Relaxed structures from a DFT study of the reaction O-H* + TiCl4 → O-TiCl3* + HCl (first ligand exchange) on hydroxylated β-Ga2O3(010), with 5.8 terminal OH and 5.8 bridging OH per nm²

They can include metastable forms and reference structures, such as a clean host or a free molecule. Learned potentials proposed many of the starting structures, and made any amorphous part.

A slab (Cl4Ga48H32O88Ti), relaxed in r2SCAN+rVV10 with the first 64 atoms held:
173
Lattice="11.595 0 0 -2.9132 11.8541 0 0 0 30" pbc="T T F"
H 0.086 2.013 6
H 5.876 2.017 6.003
H 3.481 5.823 6.08
H 9.279 5.826 6.08
H 0.776 6.104 6.14
H 6.575 6.106 6.142
H 3.143 9.469 6.338
H 8.938 9.467 6.337
O 2.661 6.245 6.365
O 8.458 6.245 6.366
O -0.102 5.953 6.536
O 5.697 5.956 6.537
O 2.764 10.25 6.752
O 8.56 10.249 6.75
O -0.211 1.915 6.909
O 5.583 1.913 6.912
H -0.789 7.461 7.335
H 5.008 7.463 7.335
H 4.661 0.448 7.402
H 10.461 0.448 7.402
H -1.98 11.414 7.382
H 3.818 11.414 7.382
H 4.384 3.201 7.571
H 10.173 3.206 7.567
Ga 0.117 4.928 8.009
Ga 5.914 4.929 8.009
Ga 2.827 6.977 7.999
Ga 8.624 6.977 8
O 1.466 0.061 8.066
O 7.263 0.061 8.067
O -1.32 7.886 8.054
O 4.477 7.888 8.054
O 1.3 11.826 8.139
O 7.098 11.827 8.137
O 1.547 3.789 8.156
O 7.344 3.789 8.156
O 4.306 3.982 8.152
O 10.102 3.982 8.155
O 1.374 8.075 8.207
O 7.172 8.075 8.207
Ga 1.709 9.922 8.244
Ga 7.506 9.922 8.243
Ga 1.116 1.959 8.26
Ga 6.912 1.959 8.261
Ga 2.921 4.041 9.534
Ga 8.717 4.042 9.535
Ga 4.236 1.048 9.645
Ga 10.034 1.049 9.644
O 2.686 2.036 9.598
O 8.483 2.036 9.598
O 0.06 5.902 9.586
O 5.857 5.903 9.587
O 2.857 5.961 9.554
O 8.654 5.961 9.555
Ga -0.029 7.827 9.558
Ga 5.768 7.827 9.558
O 0.17 9.835 9.603
O 5.967 9.835 9.604
Ga -1.381 10.825 9.586
Ga 4.416 10.825 9.586
O 2.834 9.941 9.747
O 8.632 9.941 9.747
O 0.026 1.931 9.768
O 5.823 1.93 9.769
O 9.949 3.974 11.047
O -1.291 7.89 11.037
O 4.51 7.876 11.044
O 7.341 3.845 11.129
O 1.54 3.851 11.139
O 4.149 3.988 11.053
Ga -0.037 4.84 11.075
Ga 5.765 4.847 11.083
Ga 2.899 7.004 11.07
Ga 8.7 7.011 11.063
O 1.329 8.017 11.134
O 7.129 8.011 11.144
O 4.27 0.05 11.187
O 10.074 0.045 11.189
Ga 1.326 1.876 11.224
Ga 7.129 1.87 11.211
Ga 1.543 9.994 11.204
Ga 7.345 9.989 11.217
O -1.405 11.82 11.154
O 4.398 11.814 11.152
Ga 8.783 4.042 12.561
Ga 2.985 4.059 12.575
O 0.038 5.905 12.577
O 5.855 5.89 12.6
O 2.807 5.974 12.592
O 8.623 5.959 12.57
Ga -0.123 7.822 12.56
Ga 5.677 7.805 12.574
O 0.085 9.815 12.649
Ga 10.159 1.047 12.739
Ga 4.345 1.074 12.721
O 5.968 1.921 12.736
O 8.582 2.045 12.655
O 2.771 2.071 12.66
O 5.896 9.791 12.654
O 2.701 9.945 12.73
O 8.501 9.945 12.748
Ga -1.488 10.822 12.709
Ga 4.325 10.794 12.692
O 0.169 1.922 12.754
O 4.261 4.009 14.019
O 10.093 4.012 14.01
O -1.428 7.849 14.008
O 4.404 7.854 14.016
O 7.447 3.916 14.135
Ga 0.072 4.924 14.116
Ga 5.862 4.867 14.134
Ga 8.592 6.94 14.11
Ga 2.802 6.997 14.127
O 1.217 7.947 14.132
Ga 7.23 1.888 14.218
O 1.607 3.917 14.199
O 7.058 7.947 14.196
Ga 1.438 9.973 14.212
O 4.381 11.807 14.243
O 10.096 0.011 14.271
O 4.288 0.054 14.261
Ga 1.415 1.922 14.265
Ga 7.255 9.94 14.261
O -1.426 11.852 14.251
Ga 8.982 3.98 15.507
Ga -0.316 7.884 15.506
O 5.869 2.074 15.607
O 8.578 2.15 15.605
O 2.802 2.177 15.63
Ga 3.191 4.037 15.568
O 2.8 5.938 15.643
O 5.868 5.928 15.648
O 8.622 5.869 15.647
Ga 5.474 7.829 15.567
O 0.09 9.712 15.6
O 5.866 9.687 15.626
O 2.799 9.784 15.6
O 0.046 1.925 15.721
O 0.044 5.996 15.653
O 8.623 9.936 15.714
Ga 10.004 1.012 15.817
Ga 4.286 1.118 15.77
Ga 4.379 10.744 15.753
Ga -1.338 10.851 15.798
H -0.088 2.753 16.226
H 8.76 9.109 16.222
H -0.41 5.492 16.369
H 5.36 5.454 16.373
H 3.306 6.415 16.367
H 9.073 6.376 16.364
H 6.275 2.173 16.497
H 2.395 9.685 16.491
O 10.3 4.047 16.862
O -1.636 7.818 16.86
O 4.27 4.339 17.016
O 4.394 7.526 17.013
O 4.242 11.633 17.341
O 4.42 0.226 17.354
O 9.758 0.196 17.404
H 1.361 0.666 17.444
O -1.097 11.673 17.383
H 7.308 11.208 17.475
H 8.088 0.009 17.608
H 4.58 3.623 17.585
H 4.083 8.241 17.581
H 0.575 11.846 17.615
H 10.012 3.846 17.758
H -1.349 8.019 17.756
Cl 6.287 2.32 18.633
Cl 2.376 9.532 18.625
Ti 2.88 11.852 18.899
Cl 4.141 0.334 20.342
Cl 4.544 11.507 20.326

A slab (Cl4Ga48H32O88Ti), relaxed in r2SCAN+rVV10 with the first 64 atoms held:
173
Lattice="11.595 0 0 -2.9132 11.8541 0 0 0 30" pbc="T T F"
H 0.086 2.013 6
H 5.876 2.017 6.003
H 3.481 5.823 6.08
H 9.279 5.826 6.08
H 0.776 6.104 6.14
H 6.575 6.106 6.142
H 3.143 9.469 6.338
H 8.938 9.467 6.337
O 2.661 6.245 6.365
O 8.458 6.245 6.366
O -0.102 5.953 6.536
O 5.697 5.956 6.537
O 2.764 10.25 6.752
O 8.56 10.249 6.75
O -0.211 1.915 6.909
O 5.583 1.913 6.912
H -0.789 7.461 7.335
H 5.008 7.463 7.335
H 4.661 0.448 7.402
H 10.461 0.448 7.402
H -1.98 11.414 7.382
H 3.818 11.414 7.382
H 4.384 3.201 7.571
H 10.173 3.206 7.567
Ga 0.117 4.928 8.009
Ga 5.914 4.929 8.009
Ga 2.827 6.977 7.999
Ga 8.624 6.977 8
O 1.466 0.061 8.066
O 7.263 0.061 8.067
O -1.32 7.886 8.054
O 4.477 7.888 8.054
O 1.3 11.826 8.139
O 7.098 11.827 8.137
O 1.547 3.789 8.156
O 7.344 3.789 8.156
O 4.306 3.982 8.152
O 10.102 3.982 8.155
O 1.374 8.075 8.207
O 7.172 8.075 8.207
Ga 1.709 9.922 8.244
Ga 7.506 9.922 8.243
Ga 1.116 1.959 8.26
Ga 6.912 1.959 8.261
Ga 2.921 4.041 9.534
Ga 8.717 4.042 9.535
Ga 4.236 1.048 9.645
Ga 10.034 1.049 9.644
O 2.686 2.036 9.598
O 8.483 2.036 9.598
O 0.06 5.902 9.586
O 5.857 5.903 9.587
O 2.857 5.961 9.554
O 8.654 5.961 9.555
Ga -0.029 7.827 9.558
Ga 5.768 7.827 9.558
O 0.17 9.835 9.603
O 5.967 9.835 9.604
Ga -1.381 10.825 9.586
Ga 4.416 10.825 9.586
O 2.834 9.941 9.747
O 8.632 9.941 9.747
O 0.026 1.931 9.768
O 5.823 1.93 9.769
O 9.947 3.976 11.049
O -1.29 7.887 11.042
O 4.511 7.875 11.045
O 1.542 3.849 11.139
O 7.341 3.848 11.13
O 4.149 3.985 11.052
Ga -0.036 4.838 11.069
Ga 5.763 4.845 11.081
Ga 2.898 7.003 11.073
Ga 8.701 7.003 11.073
O 1.328 8.015 11.136
O 7.131 8.01 11.143
O 4.398 11.816 11.15
O 4.271 0.046 11.186
O 10.076 0.045 11.187
Ga 1.329 1.877 11.221
Ga 7.129 1.872 11.211
Ga 1.544 9.989 11.206
Ga 7.345 9.987 11.214
O -1.404 11.821 11.151
Ga 8.781 4.05 12.564
Ga 2.989 4.056 12.576
O 0.04 5.9 12.569
O 5.854 5.885 12.597
O 2.81 5.973 12.596
O 8.627 5.966 12.593
Ga -0.128 7.817 12.572
Ga 5.682 7.801 12.574
O 0.084 9.814 12.65
O 5.897 9.795 12.647
Ga 4.352 1.065 12.722
Ga 10.157 1.057 12.731
O 5.969 1.922 12.737
O 8.577 2.049 12.65
O 2.777 2.061 12.658
O 2.697 9.945 12.736
Ga -1.484 10.823 12.704
Ga 4.321 10.791 12.685
O 0.173 1.922 12.752
O 8.504 9.947 12.752
O 4.271 3.998 14.017
O 10.093 3.988 14.007
O -1.419 7.861 14.027
O 4.407 7.857 14.017
O 7.453 3.916 14.144
Ga 0.078 4.892 14.089
Ga 5.867 4.864 14.13
Ga 2.806 7 14.13
Ga 8.602 6.954 14.144
O 1.223 7.953 14.139
Ga 7.237 1.888 14.216
O 1.625 3.901 14.183
O 7.055 7.948 14.18
Ga 7.25 9.948 14.24
Ga 1.417 9.963 14.219
O -1.429 11.845 14.248
O 4.37 11.807 14.234
O 4.282 0.046 14.266
O 10.073 0.03 14.264
Ga 1.431 1.914 14.254
Ga 8.988 3.995 15.514
Ga -0.306 7.852 15.541
O 5.874 2.064 15.604
O 2.807 2.169 15.64
O 8.582 2.151 15.614
Ga 3.202 4.033 15.567
O 2.823 5.933 15.64
O 5.884 5.926 15.641
O 0.09 5.957 15.6
Ga 5.499 7.829 15.557
O 0.052 9.699 15.61
O 5.867 9.695 15.605
O 2.781 9.793 15.613
O 0.068 1.945 15.729
O 8.651 5.883 15.679
Ga 4.373 10.733 15.731
Ga 10.028 1.041 15.802
Ga 4.293 1.109 15.772
O 8.57 9.932 15.761
Ga -1.374 10.833 15.796
H -0.084 2.779 16.225
H -0.344 5.477 16.341
H 5.382 5.458 16.37
H 3.324 6.406 16.366
H 9.162 6.39 16.376
H 6.283 2.176 16.491
H 2.391 9.691 16.508
H 8.018 10.262 16.499
O 10.325 4.002 16.854
O 4.278 4.33 17.017
O -1.363 7.502 17.018
O 4.423 7.536 17.008
H 1.52 0.811 17.23
O 4.296 11.632 17.321
O -1.12 11.745 17.338
O 7.025 11.83 17.279
O 4.456 0.232 17.37
H 4.588 3.613 17.583
H -1.634 8.241 17.567
H 4.138 8.252 17.589
H 0.623 11.825 17.631
H 5.225 11.78 17.611
H 10.028 4.019 17.769
H 10.423 0.311 18.041
Cl 6.341 2.339 18.608
Cl 2.452 9.568 18.674
Ti 5.855 0.018 18.903
Cl 4.667 11.569 20.282
Cl 4.249 0.371 20.387

A slab (Cl4Ga48H32O88Ti), relaxed in r2SCAN+rVV10 with the first 64 atoms held:
173
Lattice="11.595 0 0 -2.9132 11.8541 0 0 0 30" pbc="T T F"
H 0.086 2.013 6
H 5.876 2.017 6.003
H 3.481 5.823 6.08
H 9.279 5.826 6.08
H 0.776 6.104 6.14
H 6.575 6.106 6.142
H 3.143 9.469 6.338
H 8.938 9.467 6.337
O 2.661 6.245 6.365
O 8.458 6.245 6.366
O -0.102 5.953 6.536
O 5.697 5.956 6.537
O 2.764 10.25 6.752
O 8.56 10.249 6.75
O -0.211 1.915 6.909
O 5.583 1.913 6.912
H -0.789 7.461 7.335
H 5.008 7.463 7.335
H 4.661 0.448 7.402
H 10.461 0.448 7.402
H -1.98 11.414 7.382
H 3.818 11.414 7.382
H 4.384 3.201 7.571
H 10.173 3.206 7.567
Ga 0.117 4.928 8.009
Ga 5.914 4.929 8.009
Ga 2.827 6.977 7.999
Ga 8.624 6.977 8
O 1.466 0.061 8.066
O 7.263 0.061 8.067
O -1.32 7.886 8.054
O 4.477 7.888 8.054
O 1.3 11.826 8.139
O 7.098 11.827 8.137
O 1.547 3.789 8.156
O 7.344 3.789 8.156
O 4.306 3.982 8.152
O 10.102 3.982 8.155
O 1.374 8.075 8.207
O 7.172 8.075 8.207
Ga 1.709 9.922 8.244
Ga 7.506 9.922 8.243
Ga 1.116 1.959 8.26
Ga 6.912 1.959 8.261
Ga 2.921 4.041 9.534
Ga 8.717 4.042 9.535
Ga 4.236 1.048 9.645
Ga 10.034 1.049 9.644
O 2.686 2.036 9.598
O 8.483 2.036 9.598
O 0.06 5.902 9.586
O 5.857 5.903 9.587
O 2.857 5.961 9.554
O 8.654 5.961 9.555
Ga -0.029 7.827 9.558
Ga 5.768 7.827 9.558
O 0.17 9.835 9.603
O 5.967 9.835 9.604
Ga -1.381 10.825 9.586
Ga 4.416 10.825 9.586
O 2.834 9.941 9.747
O 8.632 9.941 9.747
O 0.026 1.931 9.768
O 5.823 1.93 9.769
O 4.149 3.986 11.049
O -1.29 7.883 11.044
O 4.511 7.879 11.045
O 1.543 3.849 11.133
O 7.343 3.849 11.135
O 9.948 3.977 11.051
Ga -0.035 4.838 11.07
Ga 5.762 4.843 11.077
Ga 2.899 7.006 11.07
Ga 8.701 6.999 11.079
O 1.327 8.015 11.137
O 7.133 8.01 11.144
O 4.401 11.818 11.145
O 4.273 0.05 11.192
O 10.073 0.045 11.188
Ga 1.334 1.87 11.218
Ga 7.128 1.873 11.207
Ga 1.541 9.99 11.206
Ga 7.349 9.988 11.216
O -1.402 11.815 11.154
Ga 8.787 4.049 12.568
Ga 2.982 4.057 12.566
O 0.033 5.894 12.575
O 5.864 5.89 12.588
O 2.812 5.976 12.591
O 8.625 5.965 12.604
Ga -0.123 7.814 12.574
Ga 5.682 7.805 12.573
Ga 4.352 1.062 12.739
Ga 10.159 1.056 12.733
O 0.177 1.916 12.742
O 5.967 1.927 12.725
O 2.779 2.059 12.657
O 8.579 2.053 12.657
O 0.09 9.812 12.65
O 5.898 9.793 12.652
O 2.698 9.948 12.734
Ga -1.48 10.82 12.713
Ga 4.324 10.789 12.674
O 8.506 9.946 12.752
O 4.269 4.021 14.002
O 10.081 3.977 14.019
O 4.41 7.849 14.021
O -1.412 7.861 14.031
Ga 0.067 4.881 14.094
Ga 5.874 4.865 14.111
Ga 2.809 6.987 14.132
O 1.233 7.946 14.142
Ga 7.229 1.891 14.203
O 1.629 3.914 14.162
O 7.455 3.901 14.168
Ga 8.606 6.958 14.156
O 7.058 7.957 14.189
Ga 1.425 9.967 14.219
O 4.37 11.817 14.212
O 10.069 0.03 14.264
O 4.291 0.051 14.294
Ga 1.427 1.904 14.252
Ga 7.262 9.954 14.251
O -1.419 11.831 14.262
O 5.828 2.062 15.549
Ga 3.188 4.03 15.532
Ga 8.988 3.976 15.535
Ga -0.289 7.85 15.539
O 0.037 1.977 15.64
O 2.782 2.182 15.625
O 0.091 5.945 15.607
O 5.912 5.931 15.617
Ga 5.51 7.833 15.553
O 0.078 9.698 15.603
O 5.86 9.702 15.631
O 2.806 9.797 15.611
O 8.555 2.11 15.667
O 2.831 5.929 15.659
O 8.662 5.878 15.683
Ga 4.385 10.762 15.72
Ga 10.044 1.022 15.822
Ga 4.252 1.115 15.81
O 8.571 9.922 15.754
Ga -1.365 10.812 15.813
H -0.033 2.753 16.229
H 6.016 2.592 16.346
H -0.352 5.479 16.351
H 5.442 5.461 16.356
H 3.37 6.405 16.361
H 9.171 6.38 16.382
H 2.411 9.724 16.504
H 8.043 10.309 16.49
H 7.499 0.938 16.913
O 10.3 3.999 16.881
O 4.447 4.152 16.88
O -1.34 7.514 17.023
O 4.459 7.488 17.018
O 7.212 0.041 17.17
O 10.307 0.009 17.294
O -1.083 11.596 17.408
O 4.454 0.352 17.462
H 4.166 8.213 17.585
H -1.612 8.266 17.555
H 1.067 0.24 17.724
H 3.553 0.088 17.767
H 4.266 3.88 17.783
H 9.992 3.969 17.792
H 6.64 11.774 17.891
Cl 6.506 2.466 18.613
Cl 2.753 9.713 18.63
Ti 6.01 0.186 18.891
Cl 4.897 11.69 20.175
Cl 4.478 0.466 20.462

A slab (Cl4Ga48H32O88Ti), relaxed in r2SCAN+rVV10 with the first 64 atoms held:
173
Lattice="11.595 0 0 -2.9132 11.8541 0 0 0 30" pbc="T T F"
H 0.086 2.013 6
H 5.876 2.017 6.003
H 3.481 5.823 6.08
H 9.279 5.826 6.08
H 0.776 6.104 6.14
H 6.575 6.106 6.142
H 3.143 9.469 6.338
H 8.938 9.467 6.337
O 2.661 6.245 6.366
O 8.458 6.245 6.366
O -0.102 5.953 6.536
O 5.697 5.956 6.538
O 8.56 10.249 6.75
O 2.764 10.25 6.752
O -0.211 1.915 6.909
O 5.583 1.913 6.912
H -0.789 7.461 7.334
H 5.008 7.463 7.335
H 4.661 0.448 7.402
H 10.461 0.448 7.402
H -1.98 11.414 7.382
H 3.818 11.414 7.382
H 4.384 3.201 7.571
H 10.173 3.206 7.567
Ga 0.117 4.928 8.009
Ga 5.914 4.929 8.009
Ga 2.827 6.977 7.999
Ga 8.624 6.977 8
O 1.466 0.061 8.066
O 7.262 0.062 8.067
O -1.32 7.886 8.054
O 4.476 7.888 8.054
O 1.3 11.826 8.138
O 7.098 11.827 8.137
O 1.547 3.789 8.156
O 7.344 3.789 8.156
O 4.306 3.982 8.152
O 10.102 3.982 8.155
O 1.374 8.075 8.206
O 7.172 8.075 8.206
Ga 1.709 9.922 8.244
Ga 7.506 9.922 8.244
Ga 1.116 1.959 8.26
Ga 6.912 1.959 8.261
Ga 2.921 4.041 9.534
Ga 8.717 4.042 9.535
Ga 4.236 1.048 9.644
Ga 10.034 1.049 9.644
O 2.686 2.036 9.598
O 8.483 2.036 9.598
O 0.06 5.902 9.586
O 5.857 5.903 9.587
O 2.857 5.961 9.554
O 8.654 5.961 9.554
Ga -0.03 7.827 9.558
Ga 5.768 7.827 9.558
O 0.17 9.834 9.603
O 5.967 9.835 9.604
Ga -1.381 10.825 9.586
Ga 4.416 10.825 9.586
O 2.834 9.941 9.747
O 8.632 9.941 9.747
O 0.026 1.931 9.768
O 5.823 1.93 9.769
O 4.149 3.981 11.046
O -1.291 7.879 11.045
O 4.508 7.882 11.042
O 1.542 3.846 11.133
O 7.342 3.849 11.134
O 9.947 3.978 11.05
Ga -0.034 4.837 11.068
Ga 5.762 4.838 11.069
Ga 2.899 7.005 11.073
Ga 8.698 6.998 11.08
O 1.327 8.012 11.137
O 7.132 8.015 11.143
O 4.401 11.818 11.147
O 4.273 0.048 11.192
O 10.073 0.048 11.189
Ga 1.332 1.869 11.221
Ga 7.129 1.872 11.209
Ga 1.543 9.99 11.206
Ga 7.35 9.991 11.216
O -1.401 11.814 11.155
Ga 2.983 4.049 12.562
Ga 8.787 4.048 12.569
O 0.035 5.891 12.574
O 5.862 5.901 12.568
O 2.814 5.968 12.593
O 8.619 5.965 12.606
Ga -0.125 7.809 12.573
Ga 5.679 7.816 12.568
Ga 4.354 1.058 12.741
Ga 10.155 1.059 12.735
O 0.177 1.915 12.746
O 5.966 1.924 12.723
O 2.78 2.055 12.659
O 8.576 2.056 12.658
O 0.09 9.804 12.651
O 5.892 9.8 12.655
O 2.7 9.945 12.734
Ga -1.478 10.818 12.713
Ga 4.318 10.8 12.685
O 8.505 9.95 12.752
O 4.287 4.016 13.989
O 10.082 3.98 14.018
O 4.405 7.84 14.019
O -1.411 7.854 14.032
Ga 0.072 4.877 14.093
Ga 5.88 4.888 14.088
Ga 2.809 6.968 14.142
O 1.237 7.933 14.148
Ga 7.216 1.901 14.215
O 1.636 3.908 14.163
O 7.444 3.903 14.169
Ga 8.602 6.962 14.157
O 7.056 7.967 14.181
Ga 1.428 9.955 14.219
Ga 7.254 9.96 14.248
O 4.359 11.827 14.227
O 4.284 0.035 14.288
O 10.062 0.033 14.263
Ga 1.424 1.899 14.258
O -1.42 11.827 14.266
Ga 3.211 4.014 15.518
Ga 8.994 3.978 15.536
Ga -0.289 7.842 15.541
Ga 5.503 7.848 15.547
O 0.035 1.968 15.647
O 5.827 2.022 15.584
O 2.79 2.176 15.63
O 0.103 5.938 15.608
O 5.936 5.956 15.591
O 0.072 9.691 15.6
O 5.847 9.709 15.632
O 2.808 9.787 15.603
O 8.556 2.124 15.661
O 2.859 5.9 15.675
O 8.667 5.878 15.681
Ga 4.372 10.774 15.738
Ga 10.03 1.026 15.826
Ga 4.245 1.075 15.817
O 8.557 9.917 15.752
Ga -1.377 10.796 15.811
H -0.032 2.745 16.235
H 5.748 2.816 16.157
H -0.342 5.467 16.349
H 5.495 5.474 16.334
H 3.405 6.395 16.367
H 9.175 6.382 16.381
H 2.417 9.693 16.5
H 8.03 10.308 16.488
O 4.572 4.073 16.803
H 7.34 0.949 16.945
O 10.31 4.002 16.881
O -1.343 7.505 17.02
O 4.461 7.46 17.011
O 7.166 0.025 17.205
O 10.279 0.002 17.292
O -1.111 11.566 17.416
O 4.402 0.29 17.46
H 4.135 8.171 17.58
H -1.593 8.251 17.572
H 3.49 0.037 17.747
H 1.04 0.206 17.738
H 4.436 3.804 17.717
H 10.006 3.977 17.793
H 6.597 11.76 17.868
Cl 2.696 9.616 18.585
Cl 6.371 2.373 18.772
Ti 5.92 0.102 18.927
Cl 4.789 11.557 20.218
Cl 4.339 0.262 20.465

A slab (Ga48H32O88), relaxed in r2SCAN+rVV10 with the first 64 atoms held:
168
Lattice="11.595 0 0 -2.9132 11.8541 0 0 0 30" pbc="T T F"
H 0.086 2.013 6
H 5.876 2.017 6.003
H 3.481 5.823 6.08
H 9.279 5.826 6.08
H 0.776 6.104 6.14
H 6.575 6.106 6.142
H 3.143 9.469 6.338
H 8.938 9.467 6.337
O 2.661 6.245 6.366
O 8.458 6.245 6.366
O -0.102 5.953 6.536
O 5.697 5.956 6.538
O 8.56 10.249 6.75
O 2.764 10.25 6.752
O -0.211 1.915 6.909
O 5.583 1.913 6.912
H -0.789 7.461 7.334
H 5.008 7.463 7.335
H 4.661 0.448 7.402
H 10.461 0.448 7.402
H -1.98 11.414 7.382
H 3.818 11.414 7.382
H 4.384 3.201 7.571
H 10.173 3.206 7.567
Ga 0.117 4.928 8.009
Ga 5.914 4.929 8.009
Ga 2.827 6.977 7.999
Ga 8.624 6.977 8
O 1.466 0.061 8.066
O 7.262 0.062 8.067
O -1.32 7.886 8.054
O 4.476 7.888 8.054
O 1.3 11.826 8.138
O 7.098 11.827 8.137
O 1.547 3.789 8.156
O 7.344 3.789 8.156
O 4.306 3.982 8.152
O 10.102 3.982 8.155
O 1.374 8.075 8.206
O 7.172 8.075 8.206
Ga 1.709 9.922 8.244
Ga 7.506 9.922 8.244
Ga 1.116 1.959 8.26
Ga 6.912 1.959 8.261
Ga 2.921 4.041 9.534
Ga 8.717 4.042 9.535
Ga 4.236 1.048 9.644
Ga 10.034 1.049 9.644
O 2.686 2.036 9.598
O 8.483 2.036 9.598
O 0.06 5.902 9.586
O 5.857 5.903 9.587
O 2.857 5.961 9.554
O 8.654 5.961 9.554
Ga -0.03 7.827 9.558
Ga 5.768 7.827 9.558
O 0.17 9.834 9.603
O 5.967 9.835 9.604
Ga -1.381 10.825 9.586
Ga 4.416 10.825 9.586
O 2.834 9.941 9.747
O 8.632 9.941 9.747
O 0.026 1.931 9.768
O 5.823 1.93 9.769
O 4.154 3.979 11.048
O 9.949 3.981 11.048
O -1.292 7.886 11.038
O 4.508 7.88 11.039
O 1.544 3.845 11.135
O 7.338 3.849 11.132
Ga -0.031 4.838 11.071
Ga 5.763 4.846 11.082
Ga 2.897 7.01 11.059
Ga 8.699 7.006 11.068
O 1.328 8.017 11.138
O 7.13 8.014 11.139
O 10.072 0.05 11.189
O 4.272 0.051 11.193
Ga 1.33 1.87 11.221
Ga 7.122 1.869 11.217
Ga 1.545 9.996 11.211
Ga 7.346 9.995 11.214
O -1.404 11.814 11.156
O 4.396 11.815 11.155
Ga 2.996 4.037 12.568
Ga 8.778 4.052 12.558
O 0.046 5.906 12.571
O 5.851 5.898 12.595
O 2.813 5.954 12.565
O 8.615 5.967 12.587
Ga -0.13 7.825 12.566
Ga 5.681 7.814 12.559
Ga 10.153 1.069 12.73
O 0.178 1.92 12.747
O 5.96 1.925 12.746
O 2.783 2.055 12.66
O 8.572 2.064 12.655
O 0.087 9.808 12.652
O 5.892 9.796 12.651
O 2.695 9.949 12.736
O 8.504 9.941 12.749
Ga -1.481 10.817 12.715
Ga 4.317 10.8 12.705
Ga 4.351 1.047 12.751
O 4.29 4.013 14.019
O 10.085 4.009 14.001
O 4.385 7.841 13.998
O -1.428 7.856 14.015
Ga 0.08 4.893 14.09
Ga 5.871 4.904 14.14
Ga 2.788 6.973 14.083
Ga 8.59 6.958 14.132
Ga 7.213 1.9 14.227
O 1.63 3.905 14.17
O 7.435 3.928 14.161
O 1.229 7.948 14.151
O 7.036 7.944 14.174
Ga 1.437 9.96 14.246
Ga 7.253 9.965 14.24
O 4.387 11.825 14.242
O 4.295 0.031 14.296
O 10.078 0.039 14.253
Ga 1.431 1.897 14.259
O -1.419 11.829 14.265
Ga 3.19 4.01 15.538
Ga 8.99 4.002 15.507
Ga -0.326 7.852 15.531
Ga 5.473 7.868 15.511
O 2.827 2.167 15.606
O 8.58 2.167 15.619
O 2.796 5.911 15.605
O 0.072 5.958 15.61
O 0.05 9.689 15.599
O 5.872 9.706 15.612
O 2.835 9.837 15.607
O 0.046 1.959 15.663
O 5.9 2.006 15.705
O 8.626 5.893 15.674
O 5.842 5.969 15.681
O 8.555 9.916 15.749
Ga 10.017 1.04 15.809
Ga -1.38 10.817 15.82
Ga 4.413 10.814 15.796
Ga 4.265 1.048 15.854
H -0.025 2.75 16.23
H 2.864 9.092 16.232
H -0.381 5.467 16.337
H 3.252 6.399 16.331
H 6.455 1.699 16.448
H 5.313 5.468 16.366
H 9.154 6.406 16.357
H 8.013 10.312 16.47
O 10.311 4.043 16.861
O 4.167 7.808 16.875
O 4.237 4.341 17.034
O -1.396 7.528 17.015
O 10.166 0.015 17.287
O 4.363 11.796 17.31
H -1.777 8.313 17.417
O -1.198 11.558 17.445
O 4.482 0.33 17.48
H 4.582 3.557 17.469
H 0.934 0.207 17.702
H 3.46 11.753 17.677
H 6.382 11.766 17.701
H 3.614 0.04 17.806
H 10.014 4.015 17.774
H 4.474 7.814 17.786
